Relaxed structures from a DFT study of these cases:
- In on Si's site with added H near the interface of SiO2 on Si(001)
- In on Si's site near the interface of SiO2 on Si(001)

They can include metastable forms and reference structures, such as a clean host or a free molecule. Learned potentials proposed many of the starting structures, and made any amorphous part.

A periodic cell (H6InO86Si165, net moment 1 μB), relaxed in HSE06:
258
Lattice="12.1738 0 0 0 12.1738 0 -0.3008 0.1299 29.8115" pbc="T T T"
O 0.971 8.329 0.03
O 5.982 6.08 0.127
Si 9.372 11.259 0.131
O 3.822 1.377 0.245
Si 2.465 8.954 0.417
O 10.435 10.111 0.509
Si 2.27 0.923 0.562
Si 4.492 5.559 0.645
Si 5.3 1.917 0.714
Si 7.468 6.624 0.69
Si 11.73 7.683 0.651
Si 7.13 10.569 0.651
Si 11.912 3.912 0.76
Si 9.567 3.296 0.921
O 9.873 0.326 1.02
Si 2.328 10.982 1.698
Si 3.525 7.344 1.833
Si 6.121 0.078 1.941
Si 7.21 8.593 1.95
Si 10.916 9.436 1.942
Si 1.124 2.436 1.965
Si 12.108 5.875 2.001
Si 4.828 3.74 2.074
Si 8.421 4.977 2.055
Si 9.665 1.402 2.234
Si 5.329 8.013 3.25
Si 0.525 10.416 3.179
Si 4.179 11.561 3.154
Si 2.928 3.146 3.322
Si 1.774 6.644 3.27
Si 9.046 9.093 3.342
Si 7.81 0.69 3.446
Si 6.648 4.289 3.416
Si 10.256 5.561 3.401
Si 11.591 1.781 3.455
Si 3.552 1.224 4.562
Si 5.997 6.182 4.645
Si 1.133 8.55 4.553
Si 4.752 9.808 4.634
Si 10.887 3.678 4.691
Si 2.373 4.92 4.729
Si 8.444 10.961 4.673
Si -0.045 12.109 4.729
Si 7.211 2.488 4.79
Si 9.659 7.347 4.771
Si 1.786 0.612 6.014
Si 5.337 1.842 6.015
Si 0.527 4.306 6.046
Si 4.21 5.532 6.043
Si 11.529 7.975 6.025
Si 2.934 9.159 5.979
Si 6.592 10.377 6.008
Si 10.261 11.554 6.044
Si 9.077 3.071 6.071
Si 7.804 6.738 6.06
Si 5.992 0.034 7.371
Si 9.669 1.224 7.389
Si 1.147 2.454 7.362
Si 4.783 3.677 7.38
Si 8.444 4.9 7.399
Si -0.069 6.136 7.387
Si 3.572 7.355 7.378
Si 7.197 8.567 7.397
Si 10.881 9.761 7.417
Si 2.361 10.973 7.377
Si 7.824 0.644 8.732
Si 11.495 1.847 8.725
Si 2.96 3.077 8.732
Si 6.623 4.263 8.738
Si 10.276 5.523 8.744
Si 1.756 6.723 8.74
Si 4.176 11.592 8.732
Si 5.391 7.941 8.765
Si 9.028 9.158 8.753
Si 0.531 10.405 8.751
Si -0.071 0.06 10.117
Si 3.56 1.25 10.091
Si 7.24 2.462 10.117
Si 10.897 3.676 10.08
Si 2.374 4.894 10.098
Si 6.013 6.08 10.1
Si 9.614 7.319 10.102
Si 1.123 8.552 10.068
Si 4.792 9.788 10.089
Si 8.436 11.003 10.095
Si 5.392 1.849 11.441
Si 0.563 4.253 11.446
Si 11.451 7.953 11.409
Si 2.951 9.156 11.404
Si 1.747 0.667 11.489
Si 9.077 3.11 11.467
Si 4.203 5.472 11.476
Si 7.819 6.678 11.507
Si 6.607 10.399 11.454
Si 10.257 11.639 11.451
Si -0.12 6.094 12.678
Si 3.623 7.359 12.72
Si 9.689 1.308 12.828
Si 4.808 3.636 12.85
Si 7.189 8.552 12.778
Si 10.832 9.778 12.752
Si 2.324 10.952 12.764
Si 5.994 12.225 12.818
Si 1.192 2.489 12.91
Si 8.454 4.867 12.923
Si 7.822 0.762 14.147
Si 8.992 9.213 14.106
Si 0.477 10.359 14.098
Si 4.146 11.515 14.112
Si 11.499 1.915 14.234
Si 10.38 5.54 14.198
Si 5.369 7.963 14.161
Si 3.079 2.968 14.309
Si 6.585 4.216 14.279
In 1.744 6.654 14.375
Si 9.742 7.442 15.432
Si 8.357 11.078 15.41
Si -0.111 12.157 15.442
Si 5.979 6.151 15.479
Si 4.75 9.759 15.538
Si 3.607 1.055 15.598
Si 10.964 3.74 15.645
Si 0.966 8.684 15.661
Si 7.157 2.391 15.752
Si 2.63 4.725 15.777
Si 7.955 6.605 16.626
Si 10.234 11.473 16.737
Si 1.792 0.114 16.815
Si 6.428 10.919 16.75
Si 8.912 3.572 16.876
Si 2.811 9.399 16.864
Si 5.532 1.032 16.994
Si 0.719 4.307 17.009
Si 11.193 8.551 16.963
O 8.318 5.083 17.096
Si 4.42 5.514 17.108
O 10.591 10.004 17.373
O 2.42 10.891 17.406
O 0.404 5.791 17.609
H 9.969 0.25 17.847
H 5.075 4.413 17.875
O 7.831 7.627 17.89
O 6.888 10.159 18.142
O 1.237 0.822 18.169
O 3.084 8.405 18.15
O 0.969 3.389 18.339
O 9.23 3.121 18.418
O 11.308 7.848 18.427
Si 4.167 7.302 18.663
Si 11.712 6.351 18.848
Si 7.035 8.687 18.801
O 10.388 5.457 19.009
O 5.544 8.098 18.98
Si 1.567 2.095 19.089
Si 4.593 1.328 19.209
O 3.184 2.177 19.245
Si 9.682 4.138 19.604
O 4.313 12.015 19.829
O 3.732 6.725 20.142
O 5.623 2.111 20.186
O 0.424 6.348 20.178
O 7.85 8.835 20.183
O 0.79 1.913 20.497
O 10.765 3.376 20.49
O 8.418 4.628 20.454
H 2.128 10.993 20.623
O 6.088 5.734 20.807
O 7.992 1.458 21.096
H 2.418 7.955 21.104
Si 3.458 11.385 21.08
O 10.582 0.853 21.166
Si 11.534 2.17 21.204
O 8.71 11.144 21.152
Si 4.715 6.354 21.395
Si 6.541 2.02 21.512
Si 7.276 4.916 21.531
Si 8.122 9.69 21.527
Si 9.101 0.435 21.676
Si 0.544 6.956 21.663
O 4.212 10.1 21.708
O 1.718 8.055 21.754
O 6.715 3.511 22.105
O 11.329 7.658 22.064
O 3.343 0.346 22.23
O 5.05 7.691 22.222
O 4.015 5.226 22.309
O 6.723 9.793 22.312
O 9.194 9.016 22.505
O 5.851 1.079 22.644
O 0.79 5.689 22.637
Si 5.237 9.248 22.603
O 11.768 2.643 22.731
O 7.776 5.813 22.783
Si 4.331 1.137 23.224
O 3.893 2.683 23.186
O 9.972 4.567 23.217
Si 10.387 8.232 23.224
O 9.024 0.539 23.29
Si 3.88 4.234 23.578
Si 11.005 3.509 23.861
Si 8.957 5.641 23.872
O 9.733 7.033 24.099
Si 1.082 5.313 24.169
O 11.267 9.149 24.232
O 4.999 9.42 24.203
O 2.464 4.515 24.281
O 11.296 0.242 24.485
Si 9.848 0.94 24.61
O 4.242 0.459 24.699
O -0.078 4.326 24.728
O 5.046 4.522 24.669
O 10.105 2.525 24.768
O 1.146 6.669 25.027
O 1.695 12 24.979
O 4.806 7.054 25.165
O 8.403 5.111 25.284
Si 5.436 8.508 25.471
O 7.059 8.499 25.634
Si 0.22 12.155 25.625
Si 11.177 9.372 25.841
Si 3.084 12.28 25.774
O 9.064 0.453 25.912
Si 4.948 5.61 25.863
O 9.59 9.416 26.12
O -0.244 10.743 26.303
Si 1.125 7.372 26.476
O 2.263 8.52 26.514
O 0.318 1.305 26.594
O 11.872 8.13 26.633
Si 8.076 9.267 26.642
O 2.91 1.393 26.749
O 6.283 5.724 26.749
O 3.301 11.007 26.738
Si 7.756 5.07 26.755
O 3.685 5.22 26.77
O 7.468 10.755 26.835
O 4.812 8.987 26.889
O 7.47 3.551 27.205
Si 8.287 12.099 27.201
Si 3.317 9.483 27.265
Si 1.56 1.924 27.476
O 1.752 3.544 27.636
O 1.397 6.2 27.58
O 7.285 1.039 27.78
Si 2.485 5 27.815
O 8.725 5.88 27.773
O 8.171 8.473 28.043
Si 7.293 2.518 28.424
O 9.33 11.729 28.378
Si 8.739 7.154 28.805
O 1.281 1.214 28.906
O 3.011 9.389 28.853
H -0.166 4.277 29.162
H 6.043 10.483 29.221
O 5.899 2.599 29.259
O 3.169 5.17 29.276
O 10.264 7.423 29.345
O 8.558 2.816 29.375

A periodic cell (H6InO86Si165, charge -1), relaxed in HSE06:
258
Lattice="12.1738 0 0 0 12.1738 0 -0.3008 0.1299 29.8115" pbc="T T T"
O 0.973 8.33 0.03
O 5.984 6.08 0.127
Si 9.373 11.261 0.137
O 3.825 1.378 0.243
Si 2.467 8.954 0.422
O 10.44 10.118 0.514
Si 2.274 0.924 0.568
Si 5.302 1.917 0.72
Si 4.495 5.56 0.651
Si 7.469 6.625 0.698
Si 11.732 7.685 0.657
Si 7.132 10.57 0.658
Si 11.916 3.913 0.766
Si 9.57 3.299 0.928
O 9.871 0.335 1.014
Si 2.332 10.983 1.703
Si 3.527 7.344 1.838
Si 6.124 0.08 1.948
Si 10.921 9.439 1.948
Si 1.128 2.437 1.971
Si 12.111 5.877 2.005
Si 7.213 8.593 1.956
Si 4.83 3.74 2.079
Si 8.424 4.979 2.061
Si 9.668 1.404 2.239
Si 0.529 10.416 3.187
Si 4.182 11.561 3.162
Si 2.931 3.146 3.329
Si 1.776 6.645 3.276
Si 5.331 8.013 3.257
Si 9.05 9.092 3.347
Si 6.65 4.29 3.421
Si 10.26 5.562 3.407
Si 7.814 0.691 3.452
Si 11.594 1.779 3.46
Si 3.555 1.224 4.571
Si 1.137 8.55 4.561
Si 4.755 9.807 4.642
Si 10.891 3.678 4.697
Si 2.376 4.921 4.736
Si 5.999 6.182 4.653
Si 8.449 10.96 4.678
Si -0.04 12.11 4.737
Si 7.214 2.49 4.796
Si 9.663 7.348 4.779
Si 1.79 0.612 6.026
Si 5.34 1.845 6.023
Si 11.534 7.973 6.034
Si 2.938 9.158 5.988
Si 6.597 10.375 6.014
Si 9.08 3.072 6.077
Si 0.53 4.307 6.054
Si 4.212 5.533 6.052
Si 7.808 6.738 6.066
Si 10.267 11.55 6.051
Si 5.996 0.035 7.375
Si 9.672 1.222 7.391
Si 1.151 2.456 7.373
Si 4.784 3.679 7.391
Si 8.447 4.901 7.407
Si -0.064 6.134 7.398
Si 3.574 7.355 7.39
Si 7.202 8.567 7.404
Si 10.888 9.758 7.428
Si 2.364 10.971 7.389
Si 7.829 0.643 8.736
Si 11.494 1.844 8.73
Si 2.959 3.087 8.748
Si 6.624 4.268 8.746
Si 4.186 11.592 8.738
Si 10.278 5.521 8.75
Si 1.759 6.724 8.754
Si 5.397 7.942 8.771
Si 9.036 9.151 8.76
Si 0.54 10.394 8.768
Si -0.065 0.058 10.121
Si 3.562 1.251 10.094
Si 7.239 2.461 10.119
Si 10.897 3.671 10.086
Si 2.371 4.901 10.125
Si 6.008 6.082 10.112
Si 9.628 7.317 10.114
Si 1.132 8.545 10.097
Si 4.799 9.79 10.096
Si 8.447 11.003 10.097
Si 5.389 1.853 11.446
Si 11.461 7.924 11.431
Si 2.979 9.147 11.414
Si 1.751 0.665 11.496
Si 9.068 3.109 11.47
Si 0.543 4.259 11.455
Si 4.199 5.503 11.495
Si 7.822 6.677 11.503
Si 6.624 10.399 11.453
Si 10.269 11.631 11.458
Si -0.126 6.072 12.735
Si 9.69 1.305 12.826
Si 4.787 3.643 12.847
Si 3.628 7.377 12.782
Si 7.233 8.561 12.782
Si 10.863 9.771 12.758
Si 2.341 10.949 12.761
Si 6.002 12.224 12.815
Si 1.183 2.49 12.907
Si 8.42 4.859 12.929
Si 7.825 0.763 14.147
Si 5.419 7.982 14.13
Si 9.026 9.216 14.104
Si 0.506 10.351 14.099
Si 4.159 11.515 14.111
Si 11.497 1.91 14.236
Si 10.329 5.519 14.17
Si 3.063 2.975 14.306
Si 6.555 4.217 14.272
In 1.746 6.66 14.34
Si 9.746 7.431 15.432
Si 8.367 11.079 15.408
Si -0.099 12.149 15.434
Si 5.982 6.166 15.471
Si 4.765 9.751 15.531
Si 3.61 1.062 15.586
Si 10.953 3.741 15.633
Si 7.152 2.399 15.745
Si 0.989 8.68 15.672
Si 2.61 4.733 15.769
Si 7.955 6.604 16.615
Si 6.434 10.916 16.742
Si 10.248 11.463 16.73
Si 1.804 0.114 16.806
Si 8.91 3.572 16.867
Si 11.207 8.541 16.943
Si 2.823 9.408 16.855
Si 5.535 1.033 16.981
Si 0.713 4.299 16.994
O 8.321 5.084 17.104
Si 4.408 5.525 17.085
O 10.59 9.99 17.363
O 2.457 10.907 17.406
O 0.396 5.778 17.61
H 9.993 0.238 17.846
H 5.078 4.439 17.864
O 7.831 7.621 17.89
O 6.888 10.158 18.143
O 1.243 0.814 18.167
O 3.097 8.427 18.159
O 0.95 3.381 18.335
O 9.225 3.118 18.416
O 11.312 7.847 18.421
Si 4.169 7.306 18.649
Si 11.705 6.35 18.838
Si 7.036 8.684 18.792
O 10.378 5.462 19.019
O 5.55 8.091 18.995
Si 1.563 2.093 19.077
Si 4.593 1.335 19.193
O 3.181 2.179 19.246
Si 9.677 4.136 19.595
O 4.322 12.026 19.834
O 3.729 6.726 20.134
O 5.618 2.119 20.182
O 0.413 6.342 20.176
O 7.853 8.834 20.18
O 0.787 1.909 20.492
O 10.756 3.375 20.491
O 8.415 4.619 20.459
H 2.132 10.995 20.615
O 6.088 5.736 20.81
O 7.988 1.46 21.101
H 2.414 7.942 21.072
Si 3.461 11.39 21.072
O 10.579 0.853 21.17
Si 11.533 2.17 21.195
O 8.707 11.145 21.156
Si 4.711 6.357 21.384
Si 6.535 2.023 21.506
Si 7.273 4.914 21.531
Si 8.122 9.687 21.52
Si 9.098 0.437 21.675
Si 0.545 6.954 21.652
O 1.73 8.042 21.739
O 4.214 10.108 21.71
O 6.708 3.512 22.11
O 11.338 7.666 22.068
O 3.334 0.346 22.231
O 5.044 7.691 22.222
O 4.014 5.229 22.304
O 6.726 9.787 22.313
O 9.196 9.017 22.503
O 5.845 1.081 22.64
O 0.788 5.692 22.636
Si 5.237 9.248 22.598
O 11.769 2.643 22.725
O 7.775 5.809 22.786
Si 4.325 1.138 23.219
O 3.887 2.685 23.188
O 9.975 4.568 23.218
Si 10.389 8.235 23.221
O 9.022 0.54 23.292
Si 3.88 4.238 23.572
Si 11.009 3.508 23.856
Si 8.958 5.641 23.871
O 9.735 7.034 24.096
Si 1.083 5.316 24.166
O 11.264 9.152 24.235
O 5 9.42 24.201
O 2.466 4.522 24.281
O 11.296 0.242 24.488
Si 9.848 0.941 24.61
O 4.239 0.461 24.697
O -0.075 4.324 24.725
O 5.046 4.524 24.665
O 10.109 2.526 24.766
O 1.144 6.67 25.027
O 1.693 11.999 24.981
O 4.805 7.055 25.166
O 8.409 5.113 25.287
Si 5.436 8.509 25.469
O 7.059 8.501 25.637
Si 0.22 12.156 25.628
Si 11.176 9.372 25.843
Si 3.083 12.28 25.773
O 9.068 0.456 25.915
Si 4.949 5.609 25.86
O 9.589 9.416 26.125
O -0.245 10.743 26.306
Si 1.126 7.372 26.476
O 2.263 8.521 26.513
O 0.319 1.305 26.598
O 11.873 8.131 26.634
Si 8.074 9.268 26.645
O 2.91 1.393 26.748
O 6.285 5.725 26.745
O 3.301 11.007 26.737
Si 7.759 5.073 26.757
O 3.688 5.218 26.77
O 7.469 10.759 26.833
O 4.812 8.989 26.888
O 7.472 3.554 27.208
Si 8.29 12.101 27.204
Si 3.317 9.484 27.267
Si 1.563 1.923 27.481
O 1.756 3.544 27.637
O 1.4 6.199 27.579
O 7.291 1.043 27.781
Si 2.489 5 27.817
O 8.725 5.886 27.775
O 8.168 8.476 28.046
Si 7.297 2.522 28.43
O 9.331 11.725 28.38
Si 8.739 7.157 28.813
O 1.285 1.212 28.908
O 3.01 9.39 28.853
H -0.166 4.277 29.166
H 6.049 10.486 29.225
O 5.902 2.6 29.262
O 3.173 5.172 29.276
O 10.265 7.429 29.346
O 8.563 2.821 29.377

A periodic cell (H6InO86Si165, charge +1), relaxed in HSE06:
258
Lattice="12.1738 0 0 0 12.1738 0 -0.3008 0.1299 29.8115" pbc="T T T"
O 0.972 8.329 0.032
O 5.981 6.08 0.129
Si 9.375 11.259 0.127
O 3.821 1.376 0.25
Si 2.466 8.954 0.412
O 10.432 10.105 0.506
Si 2.268 0.925 0.556
Si 4.491 5.559 0.641
Si 11.731 7.681 0.647
Si 7.132 10.57 0.645
Si 5.3 1.917 0.71
Si 7.469 6.624 0.684
Si 11.911 3.911 0.756
Si 9.565 3.293 0.916
O 9.88 0.316 1.03
Si 2.328 10.983 1.695
Si 3.525 7.344 1.832
Si 6.122 0.077 1.937
Si 7.21 8.594 1.945
Si 10.915 9.434 1.938
Si 1.121 2.436 1.963
Si 12.108 5.873 2
Si 4.827 3.74 2.072
Si 8.421 4.976 2.051
Si 9.665 1.401 2.232
Si 4.178 11.561 3.148
Si 5.33 8.014 3.244
Si 0.524 10.416 3.174
Si 2.927 3.146 3.318
Si 1.774 6.644 3.266
Si 9.044 9.093 3.339
Si 7.808 0.689 3.443
Si 6.648 4.288 3.412
Si 10.254 5.56 3.396
Si 11.59 1.782 3.454
Si 1.133 8.55 4.548
Si 3.552 1.223 4.557
Si 5.997 6.182 4.64
Si 4.753 9.808 4.629
Si 10.885 3.679 4.689
Si 2.371 4.919 4.726
Si 8.443 10.962 4.671
Si -0.046 12.109 4.725
Si 7.21 2.486 4.788
Si 9.657 7.348 4.766
Si 1.785 0.612 6.008
Si 5.336 1.841 6.012
Si 0.527 4.306 6.042
Si 4.211 5.53 6.037
Si 11.527 7.976 6.019
Si 2.934 9.159 5.973
Si 6.589 10.378 6.005
Si 10.259 11.557 6.041
Si 9.077 3.069 6.068
Si 7.803 6.738 6.056
Si 5.989 0.034 7.37
Si 9.668 1.225 7.39
Si 1.145 2.452 7.355
Si 4.783 3.676 7.374
Si 8.443 4.899 7.393
Si -0.071 6.137 7.38
Si 3.573 7.354 7.369
Si 7.196 8.568 7.392
Si 10.878 9.762 7.41
Si 2.36 10.973 7.37
Si 7.821 0.644 8.73
Si 11.497 1.848 8.723
Si 2.962 3.07 8.723
Si 6.626 4.258 8.734
Si 10.277 5.524 8.74
Si 1.757 6.723 8.731
Si 9.024 9.163 8.748
Si 0.526 10.411 8.741
Si 4.17 11.592 8.729
Si 5.389 7.938 8.762
Si 1.12 8.556 10.047
Si -0.073 0.061 10.114
Si 3.559 1.25 10.09
Si 7.241 2.462 10.116
Si 10.898 3.68 10.076
Si 2.376 4.889 10.08
Si 6.018 6.078 10.091
Si 9.606 7.32 10.091
Si 4.79 9.786 10.083
Si 8.431 11.004 10.094
Si 5.395 1.846 11.439
Si 0.579 4.251 11.445
Si 11.447 7.968 11.398
Si 2.933 9.159 11.401
Si 10.249 11.644 11.447
Si 1.744 0.667 11.487
Si 9.086 3.109 11.466
Si 4.208 5.452 11.468
Si 7.818 6.677 11.513
Si 6.595 10.4 11.457
Si -0.113 6.109 12.643
Si 3.623 7.346 12.68
Si 10.813 9.783 12.745
Si 9.689 1.309 12.831
Si 7.161 8.546 12.774
Si 2.315 10.953 12.766
Si 5.99 12.226 12.821
Si 1.198 2.487 12.914
Si 4.821 3.63 12.852
Si 8.475 4.87 12.918
Si 7.82 0.761 14.148
Si 8.971 9.211 14.109
Si 0.456 10.365 14.099
Si 4.138 11.516 14.114
Si 11.501 1.919 14.235
Si 10.419 5.553 14.219
Si 5.335 7.949 14.184
Si 3.09 2.963 14.314
Si 6.605 4.213 14.286
In 1.746 6.649 14.398
Si 9.742 7.449 15.428
Si 8.351 11.076 15.412
Si -0.119 12.162 15.449
Si 5.978 6.139 15.483
Si 4.74 9.765 15.542
Si 3.607 1.049 15.609
Si 0.948 8.684 15.65
Si 10.972 3.738 15.654
Si 7.16 2.385 15.76
Si 2.647 4.722 15.78
Si 7.956 6.606 16.637
Si 10.224 11.48 16.745
Si 1.784 0.114 16.824
Si 6.425 10.923 16.76
Si 8.913 3.569 16.885
Si 2.803 9.392 16.873
Si 5.531 1.032 17.007
Si 0.725 4.314 17.022
Si 11.183 8.559 16.982
O 8.318 5.083 17.089
Si 4.43 5.506 17.129
O 10.591 10.013 17.38
O 2.392 10.878 17.405
O 0.409 5.801 17.609
H 9.95 0.258 17.852
H 5.077 4.393 17.883
O 7.833 7.632 17.89
O 3.076 8.389 18.144
O 6.892 10.161 18.143
O 1.233 0.829 18.171
O 0.986 3.395 18.342
O 9.231 3.121 18.421
O 11.304 7.847 18.433
Si 4.168 7.299 18.677
Si 7.036 8.691 18.809
Si 11.714 6.349 18.857
O 10.392 5.45 18.997
O 5.542 8.104 18.967
Si 1.572 2.096 19.099
Si 4.595 1.323 19.226
O 3.189 2.175 19.244
Si 9.687 4.138 19.611
O 4.309 12.007 19.827
O 5.628 2.107 20.191
O 0.426 6.35 20.182
O 3.735 6.726 20.15
O 7.851 8.835 20.186
O 0.795 1.916 20.503
O 10.775 3.377 20.487
O 8.421 4.635 20.451
H 2.124 10.997 20.629
O 6.089 5.732 20.805
O 7.998 1.458 21.094
H 2.425 7.959 21.122
O 8.716 11.144 21.148
Si 3.457 11.381 21.088
O 10.585 0.855 21.163
Si 11.537 2.17 21.212
Si 4.72 6.351 21.406
Si 6.549 2.018 21.519
Si 7.279 4.919 21.533
Si 8.124 9.693 21.533
Si 9.105 0.434 21.677
Si 0.543 6.959 21.671
O 4.207 10.092 21.707
O 1.712 8.064 21.757
O 6.722 3.512 22.105
O 11.324 7.657 22.062
O 3.352 0.348 22.23
O 5.059 7.692 22.223
O 4.017 5.225 22.315
O 6.721 9.801 22.307
O 9.192 9.015 22.509
O 5.859 1.078 22.649
O 0.794 5.691 22.64
Si 5.239 9.25 22.607
O 11.768 2.646 22.735
O 7.778 5.818 22.78
Si 4.338 1.137 23.23
O 3.9 2.683 23.185
O 9.971 4.567 23.216
Si 10.387 8.233 23.227
O 9.026 0.54 23.289
Si 3.881 4.231 23.585
Si 11.003 3.511 23.867
Si 8.957 5.643 23.873
O 9.736 7.032 24.102
Si 1.083 5.313 24.173
O 11.271 9.149 24.231
O 5.002 9.421 24.205
O 2.462 4.509 24.283
O 11.296 0.244 24.484
Si 9.849 0.941 24.611
O 4.246 0.459 24.703
O -0.081 4.33 24.731
O 5.046 4.521 24.675
O 10.103 2.526 24.77
O 1.152 6.668 25.03
O 1.698 12.002 24.979
O 4.809 7.054 25.165
O 8.399 5.111 25.282
Si 5.439 8.508 25.473
O 7.062 8.498 25.634
Si 0.222 12.156 25.623
Si 11.18 9.374 25.84
Si 3.085 12.281 25.776
O 9.062 0.453 25.911
Si 4.949 5.611 25.866
O 9.592 9.418 26.118
O -0.242 10.745 26.302
Si 1.126 7.373 26.477
O 2.264 8.521 26.517
O 0.318 1.307 26.592
O 11.873 8.132 26.633
Si 8.079 9.266 26.64
O 3.302 11.009 26.742
O 2.911 1.395 26.751
Si 7.755 5.068 26.753
O 3.685 5.226 26.773
O 6.283 5.724 26.755
O 7.469 10.753 26.84
O 4.815 8.987 26.891
O 7.47 3.549 27.203
Si 8.287 12.098 27.2
Si 3.32 9.485 27.264
Si 1.559 1.927 27.472
O 1.75 3.547 27.636
O 1.395 6.203 27.585
O 7.282 1.035 27.782
Si 2.483 5.002 27.814
O 8.727 5.874 27.774
O 8.176 8.472 28.042
Si 7.291 2.516 28.419
O 9.332 11.735 28.379
Si 8.742 7.151 28.799
O 1.279 1.219 28.905
O 3.014 9.39 28.855
H -0.163 4.277 29.16
H 6.04 10.483 29.219
O 5.899 2.601 29.259
O 3.166 5.169 29.278
O 10.266 7.417 29.347
O 8.556 2.811 29.375
